Relaxed structures from a DFT study of Ti on Ru's site at the coherent twin boundary on (111) in Ru (Fm-3m)

They can include metastable forms and reference structures, such as a clean host or a free molecule. Learned potentials proposed many of the starting structures, and made any amorphous part.

A guest at one site (Ru191Ti), relaxed in r2SCAN:
192
Lattice="8.0305 -4.6364 0 0 9.2729 0 0 0 34.8831" pbc="T T T"
Ru 4.015 -2.317 0.039
Ru 6.693 -2.319 0.039
Ru 0.002 0.001 0.037
Ru 2.677 0 0.036
Ru 5.352 0.001 0.037
Ru 1.339 2.318 0.036
Ru 4.015 2.318 0.036
Ru 6.691 2.318 0.039
Ru 0.001 4.636 0.039
Ru 2.677 4.634 0.037
Ru 5.353 4.636 0.039
Ru 1.339 6.956 0.039
Ru 5.354 -3.091 2.237
Ru 8.028 -3.092 2.224
Ru 4.017 -0.775 2.224
Ru 6.692 -0.772 2.231
Ru 2.677 1.545 2.226
Ru 5.356 1.545 2.224
Ru 1.338 3.866 2.224
Ru 4.016 3.866 2.224
Ru 6.693 3.864 2.231
Ru 0 6.182 2.237
Ru 2.677 6.181 2.231
Ru 1.337 8.498 2.224
Ru 2.677 -1.545 4.402
Ru 5.355 -1.549 4.39
Ru 1.346 0.777 4.394
Ru 4.008 0.777 4.394
Ru 6.695 0.773 4.39
Ru 0.001 3.091 4.402
Ru 2.677 3.083 4.394
Ru 5.353 3.091 4.402
Ru 8.029 3.088 4.39
Ru 1.336 5.412 4.39
Ru 4.017 5.412 4.39
Ru 6.689 5.41 4.39
Ru 6.695 -2.312 6.627
Ru 0.012 0.007 6.629
Ru 2.677 -0.028 6.583
Ru 5.342 0.007 6.629
Ru 8.026 -0.005 6.627
Ru 1.314 2.332 6.583
Ru 4.04 2.332 6.583
Ru 6.69 2.325 6.627
Ru 2.677 4.623 6.629
Ru 5.358 4.631 6.627
Ru 1.345 6.954 6.627
Ru 4.008 6.954 6.627
Ru 5.354 -3.091 8.762
Ru 8.027 -3.098 8.762
Ru 4.023 -0.772 8.762
Ru 6.692 -0.773 8.762
Ti 2.677 1.545 8.762
Ru 5.357 1.539 8.762
Ru 1.343 3.87 8.762
Ru 4.011 3.87 8.762
Ru 6.692 3.863 8.762
Ru 0 6.182 8.762
Ru 2.677 6.182 8.762
Ru 1.331 8.501 8.762
Ru 6.695 -2.312 10.896
Ru 0.012 0.007 10.894
Ru 2.677 -0.028 10.94
Ru 5.342 0.007 10.894
Ru 8.026 -0.005 10.896
Ru 1.314 2.332 10.94
Ru 4.04 2.332 10.94
Ru 6.69 2.325 10.896
Ru 2.677 4.623 10.894
Ru 5.358 4.631 10.896
Ru 1.345 6.954 10.896
Ru 4.008 6.954 10.896
Ru 2.677 -1.545 13.121
Ru 5.355 -1.549 13.133
Ru 1.346 0.777 13.129
Ru 4.008 0.777 13.129
Ru 6.695 0.773 13.133
Ru 0.001 3.091 13.121
Ru 2.677 3.083 13.129
Ru 5.353 3.091 13.121
Ru 8.029 3.088 13.133
Ru 1.336 5.412 13.133
Ru 4.017 5.412 13.133
Ru 6.689 5.41 13.133
Ru 5.354 -3.091 15.286
Ru 8.028 -3.092 15.299
Ru 4.017 -0.775 15.299
Ru 6.692 -0.772 15.292
Ru 2.677 1.545 15.297
Ru 5.356 1.545 15.299
Ru 1.338 3.866 15.299
Ru 4.016 3.866 15.299
Ru 6.693 3.864 15.292
Ru 0 6.182 15.286
Ru 2.677 6.181 15.292
Ru 1.337 8.498 15.299
Ru 4.015 -2.317 17.484
Ru 6.693 -2.319 17.484
Ru 0.002 0.001 17.486
Ru 2.677 0 17.487
Ru 5.352 0.001 17.486
Ru 1.339 2.318 17.487
Ru 4.015 2.318 17.487
Ru 6.691 2.318 17.484
Ru 0.001 4.636 17.484
Ru 2.677 4.634 17.486
Ru 5.353 4.636 17.484
Ru 1.339 6.956 17.484
Ru 6.692 -3.864 19.676
Ru 5.354 -1.546 19.676
Ru 8.029 -1.545 19.675
Ru 1.337 0.772 19.674
Ru 4.017 0.772 19.674
Ru 6.693 0.773 19.676
Ru 2.677 3.092 19.674
Ru 5.355 3.092 19.675
Ru 1.338 5.41 19.676
Ru 4.016 5.41 19.676
Ru 0 7.727 19.676
Ru 2.677 7.726 19.675
Ru 5.354 -3.091 21.841
Ru 1.339 -0.772 21.841
Ru 4.015 -0.772 21.841
Ru 6.691 -0.772 21.841
Ru 0 1.546 21.841
Ru 2.677 1.545 21.846
Ru 5.353 1.546 21.841
Ru 1.338 3.863 21.841
Ru 4.015 3.863 21.841
Ru 6.693 3.864 21.841
Ru 0 6.182 21.841
Ru 2.677 6.181 21.841
Ru 4.016 -2.318 24.066
Ru 6.692 -2.318 24.066
Ru 0 0 24.067
Ru 2.677 0 24.065
Ru 5.354 0 24.067
Ru 1.339 2.318 24.065
Ru 4.015 2.318 24.065
Ru 6.692 2.318 24.066
Ru 0 4.637 24.066
Ru 2.677 4.637 24.067
Ru 5.354 4.637 24.066
Ru 1.338 6.955 24.066
Ru 6.692 -3.864 26.203
Ru 2.677 -1.545 26.203
Ru 5.354 -1.545 26.203
Ru 1.339 0.773 26.203
Ru 4.015 0.773 26.203
Ru 6.692 0.773 26.203
Ru 0 3.091 26.203
Ru 2.677 3.091 26.203
Ru 5.354 3.091 26.203
Ru 1.339 5.409 26.203
Ru 4.015 5.409 26.203
Ru 0 7.728 26.203
Ru 4.016 -2.318 28.34
Ru 6.692 -2.318 28.34
Ru 0 0 28.34
Ru 2.677 0 28.341
Ru 5.354 0 28.34
Ru 1.339 2.318 28.341
Ru 4.015 2.318 28.341
Ru 6.692 2.318 28.34
Ru 0 4.637 28.34
Ru 2.677 4.637 28.34
Ru 5.354 4.637 28.34
Ru 1.338 6.955 28.34
Ru 5.354 -3.091 30.566
Ru 1.339 -0.772 30.566
Ru 4.015 -0.772 30.566
Ru 6.691 -0.772 30.566
Ru 0 1.546 30.566
Ru 2.677 1.545 30.561
Ru 5.353 1.546 30.566
Ru 1.338 3.863 30.566
Ru 4.015 3.863 30.566
Ru 6.693 3.864 30.566
Ru 0 6.182 30.566
Ru 2.677 6.181 30.566
Ru 6.692 -3.864 32.73
Ru 5.354 -1.546 32.73
Ru 8.029 -1.545 32.731
Ru 1.337 0.772 32.733
Ru 4.017 0.772 32.733
Ru 6.693 0.773 32.73
Ru 2.677 3.092 32.733
Ru 5.355 3.092 32.731
Ru 1.338 5.41 32.73
Ru 4.016 5.41 32.73
Ru 0 7.727 32.73
Ru 2.677 7.726 32.731

A guest at one site (Ru191Ti), relaxed in r2SCAN:
192
Lattice="8.0305 -4.6364 0 0 9.2729 0 0 0 34.8831" pbc="T T T"
Ru 4.016 -2.319 0.042
Ru 6.693 -2.316 0.034
Ru 0 0 0.036
Ru 2.679 -0.001 0.034
Ru 5.354 0 0.045
Ru 1.338 2.32 0.034
Ru 4.014 2.318 0.042
Ru 6.69 2.317 0.034
Ru 0 4.637 0.042
Ru 2.677 4.636 0.045
Ru 5.352 4.635 0.034
Ru 1.341 6.954 0.034
Ru 5.349 -3.088 2.227
Ru 1.334 -0.77 2.226
Ru 4.017 -0.771 2.228
Ru 6.69 -0.772 2.228
Ru 0 1.54 2.226
Ru 2.682 1.548 2.227
Ru 5.354 1.543 2.228
Ru 1.341 3.864 2.228
Ru 4.014 3.865 2.228
Ru 6.697 3.866 2.226
Ru 0 6.176 2.227
Ru 2.676 6.18 2.228
Ru 6.676 -3.854 4.376
Ru 5.353 -1.555 4.396
Ru 2.661 -1.536 4.408
Ru 1.355 0.782 4.376
Ru 4.008 0.778 4.396
Ru 6.701 0.777 4.396
Ru 0 3.072 4.408
Ru 2.678 3.082 4.396
Ru 5.37 3.1 4.408
Ru 1.33 5.413 4.396
Ru 4.023 5.415 4.396
Ru 0 7.709 4.376
Ru 4.014 -2.317 6.631
Ru 6.678 -2.289 6.623
Ti 0 0 6.595
Ru 2.709 -0.003 6.623
Ru 5.354 0 6.624
Ru 1.352 2.348 6.623
Ru 4.017 2.319 6.631
Ru 6.673 2.292 6.623
Ru 0 4.634 6.631
Ru 2.677 4.636 6.624
Ru 5.321 4.633 6.623
Ru 1.357 6.928 6.623
Ru 5.363 -3.096 8.756
Ru 1.338 -0.773 8.771
Ru 4.016 -0.774 8.768
Ru 6.693 -0.772 8.768
Ru 0 1.545 8.771
Ru 2.667 1.54 8.756
Ru 5.352 1.546 8.768
Ru 1.338 3.865 8.768
Ru 4.015 3.863 8.768
Ru 6.692 3.864 8.771
Ru 0 6.193 8.756
Ru 2.678 6.182 8.768
Ru 4.015 -2.318 10.894
Ru 6.697 -2.308 10.917
Ru 0 0 10.882
Ru 2.683 -0.009 10.917
Ru 5.354 0 10.901
Ru 1.333 2.328 10.917
Ru 4.016 2.319 10.894
Ru 6.681 2.318 10.917
Ru 0 4.636 10.894
Ru 2.677 4.636 10.901
Ru 5.348 4.627 10.917
Ru 1.35 6.954 10.917
Ru 6.69 -3.863 13.133
Ru 2.674 -1.544 13.125
Ru 5.357 -1.549 13.127
Ru 1.34 0.774 13.133
Ru 4.011 0.772 13.127
Ru 6.693 0.777 13.127
Ru 0 3.088 13.125
Ru 2.674 3.088 13.127
Ru 5.356 3.092 13.125
Ru 1.337 5.413 13.127
Ru 4.019 5.408 13.127
Ru 0 7.725 13.133
Ru 5.353 -3.091 15.292
Ru 1.339 -0.773 15.294
Ru 4.016 -0.772 15.297
Ru 6.691 -0.773 15.297
Ru 0 1.546 15.294
Ru 2.678 1.546 15.292
Ru 5.354 1.545 15.297
Ru 1.339 3.864 15.297
Ru 4.015 3.864 15.297
Ru 6.692 3.864 15.294
Ru 0 6.181 15.292
Ru 2.676 6.181 15.297
Ru 4.015 -2.318 17.485
Ru 6.692 -2.318 17.484
Ru 0 0 17.484
Ru 2.677 0 17.484
Ru 5.354 0 17.483
Ru 1.339 2.318 17.484
Ru 4.015 2.318 17.485
Ru 6.692 2.318 17.484
Ru 0 4.637 17.485
Ru 2.677 4.636 17.483
Ru 5.354 4.637 17.484
Ru 1.338 6.954 17.484
Ru 6.692 -3.864 19.674
Ru 2.677 -1.545 19.675
Ru 5.354 -1.546 19.675
Ru 1.338 0.773 19.674
Ru 4.015 0.773 19.675
Ru 6.692 0.773 19.675
Ru 0 3.091 19.675
Ru 2.677 3.091 19.675
Ru 5.354 3.091 19.675
Ru 1.338 5.41 19.675
Ru 4.016 5.409 19.675
Ru 0 7.728 19.674
Ru 5.354 -3.091 21.84
Ru 1.339 -0.773 21.84
Ru 4.015 -0.773 21.84
Ru 6.692 -0.773 21.84
Ru 0 1.546 21.84
Ru 2.677 1.545 21.84
Ru 5.354 1.546 21.84
Ru 1.338 3.864 21.84
Ru 4.015 3.864 21.84
Ru 6.692 3.863 21.84
Ru 0 6.182 21.84
Ru 2.677 6.182 21.84
Ru 4.016 -2.318 24.066
Ru 6.692 -2.319 24.066
Ru 0 0 24.065
Ru 2.677 0 24.066
Ru 5.354 0 24.065
Ru 1.339 2.318 24.066
Ru 4.015 2.318 24.066
Ru 6.693 2.318 24.066
Ru 0 4.637 24.066
Ru 2.677 4.636 24.065
Ru 5.354 4.637 24.066
Ru 1.338 6.955 24.066
Ru 6.692 -3.864 26.203
Ru 2.677 -1.545 26.202
Ru 5.354 -1.545 26.203
Ru 1.338 0.773 26.203
Ru 4.016 0.773 26.203
Ru 6.692 0.772 26.203
Ru 0 3.091 26.202
Ru 2.677 3.091 26.203
Ru 5.354 3.091 26.202
Ru 1.339 5.409 26.203
Ru 4.015 5.409 26.203
Ru 0 7.727 26.203
Ru 4.015 -2.318 28.339
Ru 6.692 -2.318 28.339
Ru 0 0 28.338
Ru 2.677 0 28.339
Ru 5.354 0 28.34
Ru 1.338 2.318 28.339
Ru 4.015 2.318 28.339
Ru 6.692 2.318 28.339
Ru 0 4.636 28.339
Ru 2.677 4.636 28.34
Ru 5.354 4.637 28.339
Ru 1.338 6.955 28.339
Ru 5.352 -3.09 30.565
Ru 1.339 -0.773 30.565
Ru 4.016 -0.772 30.565
Ru 6.691 -0.773 30.565
Ru 0 1.546 30.565
Ru 2.678 1.546 30.565
Ru 5.354 1.545 30.565
Ru 1.339 3.864 30.565
Ru 4.015 3.864 30.565
Ru 6.692 3.864 30.565
Ru 0 6.18 30.565
Ru 2.677 6.181 30.565
Ru 6.692 -3.863 32.729
Ru 2.675 -1.545 32.728
Ru 5.354 -1.546 32.731
Ru 1.339 0.773 32.729
Ru 4.015 0.772 32.731
Ru 6.692 0.773 32.731
Ru 0 3.089 32.728
Ru 2.676 3.091 32.731
Ru 5.355 3.092 32.728
Ru 1.338 5.41 32.731
Ru 4.016 5.409 32.731
Ru 0 7.727 32.729

A guest at one site (Ru191Ti), relaxed in r2SCAN:
192
Lattice="8.0305 -4.6364 0 0 9.2729 0 0 0 34.8831" pbc="T T T"
Ru 6.689 -2.316 0.039
Ru 0.006 0.004 0.035
Ru 2.671 0.004 0.035
Ru 5.358 0.002 0.032
Ru 8.026 0.003 0.032
Ru 1.338 2.311 0.035
Ru 4.019 2.32 0.039
Ru 6.692 2.313 0.032
Ru 2.681 4.639 0.032
Ru 5.349 4.639 0.032
Ru 4.015 6.95 0.032
Ru 1.338 6.951 0.039
Ru 5.359 -3.085 2.229
Ru 8.015 -3.082 2.199
Ru 3.999 -0.763 2.246
Ru 6.689 -0.78 2.229
Ru 2.693 1.555 2.199
Ru 5.349 1.552 2.229
Ru 1.338 3.844 2.246
Ru 4.018 3.856 2.229
Ru 6.709 3.873 2.246
Ru 0.008 6.183 2.229
Ru 2.669 6.183 2.229
Ru 1.338 8.482 2.199
Ru 5.356 -1.547 4.397
Ru 8.018 -1.524 4.399
Ti 1.338 0.773 4.401
Ru 4.04 0.773 4.399
Ru 6.692 0.773 4.395
Ru 2.689 3.112 4.399
Ru 5.351 3.09 4.397
Ru 8.018 3.07 4.399
Ru 1.338 5.412 4.397
Ru 4.015 5.409 4.395
Ru 6.668 5.409 4.399
Ru 2.689 7.706 4.399
Ru 4.016 -2.301 6.628
Ru 6.707 -2.327 6.619
Ru 5.339 -0.009 6.628
Ru 4 2.31 6.619
Ru 6.691 2.335 6.628
Ru 0.015 4.628 6.628
Ru 2.662 4.628 6.628
Ru 5.368 4.627 6.628
Ru 1.338 6.972 6.619
Ru 2.699 -0.013 6.653
Ru 1.338 2.344 6.653
Ru 8.008 4.623 6.653
Ru 5.354 -3.091 8.765
Ru 8.029 -3.09 8.771
Ru 4.016 -0.773 8.77
Ru 6.692 -0.773 8.765
Ru 2.678 1.546 8.771
Ru 5.353 1.546 8.765
Ru 1.338 3.864 8.77
Ru 4.015 3.863 8.765
Ru 6.692 3.863 8.77
Ru 0 6.182 8.765
Ru 2.677 6.182 8.765
Ru 1.338 8.499 8.771
Ru 6.693 -2.319 10.897
Ru 0.001 0.001 10.911
Ru 2.675 0.001 10.911
Ru 5.355 0.003 10.901
Ru 8.028 0 10.901
Ru 1.338 2.317 10.911
Ru 4.015 2.318 10.897
Ru 6.694 2.316 10.901
Ru 2.68 4.636 10.901
Ru 5.352 4.639 10.901
Ru 1.338 6.955 10.897
Ru 4.014 6.952 10.901
Ru 2.678 -1.546 13.129
Ru 5.352 -1.545 13.129
Ru 1.338 0.773 13.129
Ru 4.016 0.772 13.129
Ru 6.692 0.773 13.129
Ru 0 3.092 13.129
Ru 2.677 3.092 13.129
Ru 5.355 3.092 13.129
Ru 8.029 3.09 13.129
Ru 1.338 5.408 13.129
Ru 4.015 5.409 13.129
Ru 6.691 5.408 13.129
Ru 5.354 -3.091 15.294
Ru 8.029 -3.09 15.295
Ru 4.015 -0.773 15.291
Ru 6.692 -0.773 15.294
Ru 2.678 1.546 15.295
Ru 5.353 1.546 15.294
Ru 1.338 3.864 15.291
Ru 4.015 3.863 15.294
Ru 6.692 3.864 15.291
Ru 0 6.182 15.294
Ru 2.676 6.182 15.294
Ru 1.338 8.499 15.295
Ru 4.015 -2.318 17.484
Ru 6.692 -2.318 17.484
Ru 0.001 0 17.484
Ru 2.676 0 17.484
Ru 5.354 0 17.484
Ru 1.338 2.318 17.484
Ru 4.015 2.318 17.484
Ru 6.692 2.318 17.484
Ru 0 4.636 17.484
Ru 2.677 4.636 17.484
Ru 5.354 4.637 17.484
Ru 1.338 6.955 17.484
Ru 6.692 -3.864 19.674
Ru 2.677 -1.546 19.674
Ru 5.354 -1.545 19.675
Ru 1.338 0.773 19.674
Ru 4.016 0.773 19.674
Ru 6.692 0.773 19.674
Ru 0 3.091 19.674
Ru 2.677 3.091 19.674
Ru 5.354 3.091 19.675
Ru 1.338 5.409 19.675
Ru 4.015 5.409 19.674
Ru 0 7.727 19.674
Ru 5.354 -3.091 21.84
Ru 1.338 -0.772 21.84
Ru 4.015 -0.773 21.839
Ru 6.692 -0.773 21.84
Ru 0 1.545 21.84
Ru 2.676 1.545 21.84
Ru 5.353 1.546 21.84
Ru 1.338 3.864 21.839
Ru 4.015 3.863 21.84
Ru 6.692 3.864 21.839
Ru 0 6.182 21.84
Ru 2.677 6.182 21.84
Ru 4.015 -2.318 24.064
Ru 6.692 -2.318 24.065
Ru 0 0 24.064
Ru 2.677 0 24.064
Ru 5.354 0 24.064
Ru 1.338 2.318 24.064
Ru 4.016 2.318 24.065
Ru 6.692 2.318 24.064
Ru 0 4.636 24.064
Ru 2.677 4.636 24.064
Ru 5.354 4.637 24.064
Ru 1.338 6.954 24.065
Ru 6.692 -3.864 26.202
Ru 2.677 -1.546 26.202
Ru 5.354 -1.546 26.201
Ru 1.338 0.773 26.201
Ru 4.015 0.773 26.202
Ru 6.692 0.773 26.201
Ru 0 3.091 26.202
Ru 2.677 3.091 26.202
Ru 5.354 3.091 26.201
Ru 1.338 5.409 26.201
Ru 4.015 5.409 26.201
Ru 0 7.727 26.202
Ru 4.015 -2.318 28.338
Ru 6.691 -2.317 28.339
Ru 2.678 -0.001 28.339
Ru 5.354 0 28.338
Ru 1.338 2.32 28.339
Ru 4.017 2.319 28.339
Ru 6.692 2.318 28.338
Ru 0 4.637 28.338
Ru 2.677 4.637 28.338
Ru 5.354 4.636 28.338
Ru 8.029 4.636 28.339
Ru 1.338 6.953 28.339
Ru 5.354 -3.092 30.564
Ru 1.338 -0.773 30.561
Ru 4.014 -0.772 30.562
Ru 6.693 -0.773 30.564
Ru 0 1.545 30.561
Ru 2.677 1.545 30.561
Ru 5.353 1.545 30.564
Ru 1.338 3.862 30.562
Ru 4.014 3.864 30.564
Ru 6.693 3.864 30.562
Ru -0.001 6.183 30.564
Ru 2.677 6.183 30.564
Ru 2.679 -1.546 32.725
Ru 5.354 -1.545 32.733
Ru 1.338 0.773 32.726
Ru 4.017 0.771 32.725
Ru 6.692 0.773 32.738
Ru 0.001 3.093 32.725
Ru 2.676 3.093 32.725
Ru 5.354 3.091 32.733
Ru 8.028 3.09 32.725
Ru 1.338 5.409 32.733
Ru 4.015 5.409 32.738
Ru 6.69 5.407 32.725

A guest at one site (Ru191Ti), relaxed in r2SCAN:
192
Lattice="8.0305 -4.6364 0 0 9.2729 0 0 0 34.8831" pbc="T T T"
Ru 6.699 -2.313 0.038
Ru 0.016 0.009 0.049
Ru 2.677 -0.018 0.013
Ru 5.338 0.009 0.049
Ru 8.029 -0.009 0.038
Ru 1.322 2.327 0.013
Ru 4.031 2.327 0.013
Ru 6.685 2.324 0.038
Ru 2.677 4.618 0.049
Ru 5.355 4.628 0.038
Ru 1.347 6.958 0.038
Ru 4.007 6.958 0.038
Ru 5.354 -3.091 2.231
Ru 8.004 -3.09 2.233
Ru 4.028 -0.796 2.233
Ru 6.691 -0.772 2.232
Ti 2.677 1.545 2.233
Ru 5.38 1.547 2.233
Ru 1.324 3.886 2.233
Ru 4.03 3.886 2.233
Ru 6.694 3.865 2.232
Ru 0 6.182 2.231
Ru 2.677 6.18 2.232
Ru 1.326 8.476 2.233
Ru 2.677 -1.527 4.386
Ru 5.356 -1.538 4.401
Ru 1.325 0.765 4.429
Ru 4.029 0.765 4.429
Ru 6.687 0.767 4.401
Ru 0.016 3.082 4.386
Ru 2.677 3.107 4.429
Ru 5.338 3.082 4.386
Ru 8.028 3.098 4.401
Ru 1.346 5.408 4.401
Ru 4.007 5.408 4.401
Ru 6.697 5.403 4.401
Ru 4.02 -2.32 6.632
Ru 6.688 -2.322 6.632
Ru 2.677 0.006 6.628
Ru 5.357 -0.002 6.625
Ru 1.344 2.315 6.628
Ru 4.01 2.315 6.628
Ru 6.697 2.315 6.632
Ru 0.001 4.642 6.632
Ru 2.677 4.641 6.625
Ru 5.353 4.642 6.632
Ru 8.027 4.634 6.625
Ru 1.333 6.952 6.632
Ru 5.354 -3.091 8.761
Ru 1.339 -0.773 8.768
Ru 4.015 -0.773 8.768
Ru 6.692 -0.773 8.764
Ru 0 1.546 8.768
Ru 2.677 1.545 8.766
Ru 5.354 1.546 8.768
Ru 1.338 3.863 8.768
Ru 4.015 3.863 8.768
Ru 6.692 3.864 8.764
Ru 0 6.182 8.761
Ru 2.677 6.182 8.764
Ru 4.015 -2.317 10.904
Ru 6.693 -2.319 10.904
Ru 2.677 -0.002 10.903
Ru 5.355 -0.001 10.9
Ru 1.337 2.319 10.903
Ru 4.017 2.319 10.903
Ru 6.691 2.317 10.904
Ru 0.001 4.636 10.904
Ru 2.677 4.638 10.9
Ru 5.352 4.636 10.904
Ru 8.029 4.636 10.9
Ru 1.338 6.956 10.904
Ru 6.692 -3.863 13.128
Ru 2.677 -1.545 13.126
Ru 5.353 -1.546 13.128
Ru 1.339 0.773 13.128
Ru 4.015 0.773 13.128
Ru 6.693 0.773 13.128
Ru 0 3.091 13.126
Ru 2.677 3.09 13.128
Ru 5.354 3.091 13.126
Ru 1.338 5.409 13.128
Ru 4.016 5.409 13.128
Ru 0 7.727 13.128
Ru 5.354 -3.091 15.292
Ru 1.338 -0.773 15.293
Ru 4.016 -0.773 15.293
Ru 6.692 -0.773 15.294
Ru 0 1.545 15.293
Ru 2.677 1.545 15.291
Ru 5.354 1.545 15.293
Ru 1.339 3.864 15.293
Ru 4.015 3.864 15.293
Ru 6.692 3.864 15.294
Ru 0 6.182 15.292
Ru 2.677 6.182 15.294
Ru 4.015 -2.318 17.483
Ru 6.692 -2.318 17.483
Ru 0 0 17.483
Ru 2.677 0 17.483
Ru 5.354 0 17.483
Ru 1.338 2.318 17.483
Ru 4.015 2.318 17.483
Ru 6.692 2.318 17.483
Ru 0 4.636 17.483
Ru 2.677 4.636 17.483
Ru 5.354 4.636 17.483
Ru 1.339 6.955 17.483
Ru 6.692 -3.864 19.673
Ru 2.677 -1.546 19.673
Ru 5.354 -1.545 19.673
Ru 1.339 0.773 19.673
Ru 4.015 0.773 19.673
Ru 6.692 0.772 19.673
Ru 0 3.091 19.673
Ru 2.677 3.091 19.673
Ru 5.354 3.091 19.673
Ru 1.339 5.409 19.673
Ru 4.015 5.409 19.673
Ru 0 7.728 19.673
Ru 5.354 -3.091 21.838
Ru 1.338 -0.773 21.839
Ru 4.015 -0.773 21.839
Ru 6.692 -0.773 21.838
Ru 0 1.545 21.839
Ru 2.677 1.545 21.838
Ru 5.354 1.545 21.839
Ru 1.338 3.864 21.839
Ru 4.015 3.864 21.839
Ru 6.692 3.864 21.838
Ru 0 6.182 21.838
Ru 2.677 6.182 21.838
Ru 4.015 -2.318 24.063
Ru 6.692 -2.318 24.063
Ru 0 0 24.063
Ru 2.677 -0.001 24.064
Ru 5.354 0 24.063
Ru 1.338 2.319 24.064
Ru 4.016 2.319 24.064
Ru 6.692 2.318 24.063
Ru 0 4.636 24.063
Ru 2.677 4.636 24.063
Ru 5.354 4.636 24.063
Ru 1.339 6.955 24.063
Ru 6.692 -3.864 26.201
Ru 5.354 -1.546 26.201
Ru 8.03 -1.545 26.201
Ru 1.338 0.773 26.201
Ru 4.016 0.773 26.201
Ru 6.692 0.773 26.201
Ru 2.677 3.091 26.201
Ru 5.355 3.091 26.201
Ru 1.338 5.409 26.201
Ru 4.015 5.409 26.201
Ru 0 7.727 26.201
Ru 2.677 7.726 26.201
Ru 4.015 -2.317 28.339
Ru 6.693 -2.319 28.339
Ru 0.002 0.001 28.336
Ru 2.677 -0.001 28.336
Ru 5.352 0.001 28.336
Ru 1.338 2.319 28.336
Ru 4.016 2.319 28.336
Ru 6.691 2.318 28.339
Ru 0.001 4.636 28.339
Ru 2.677 4.634 28.336
Ru 5.353 4.636 28.339
Ru 1.338 6.956 28.339
Ru 5.354 -3.091 30.571
Ru 8.029 -3.093 30.559
Ru 4.018 -0.773 30.559
Ru 6.692 -0.773 30.568
Ru 2.677 1.545 30.56
Ru 5.355 1.544 30.559
Ru 1.339 3.866 30.559
Ru 4.014 3.866 30.559
Ru 6.692 3.864 30.568
Ru 0 6.182 30.571
Ru 2.677 6.182 30.568
Ru 1.336 8.5 30.559
Ru 6.689 -3.861 32.728
Ru 5.353 -1.549 32.728
Ru 8.028 -1.544 32.73
Ru 1.344 0.776 32.728
Ru 4.01 0.776 32.728
Ru 6.695 0.775 32.728
Ru 2.677 3.085 32.728
Ru 5.356 3.093 32.73
Ru 1.335 5.41 32.728
Ru 4.019 5.41 32.728
Ru 0.001 7.724 32.728
Ru 2.677 7.724 32.73
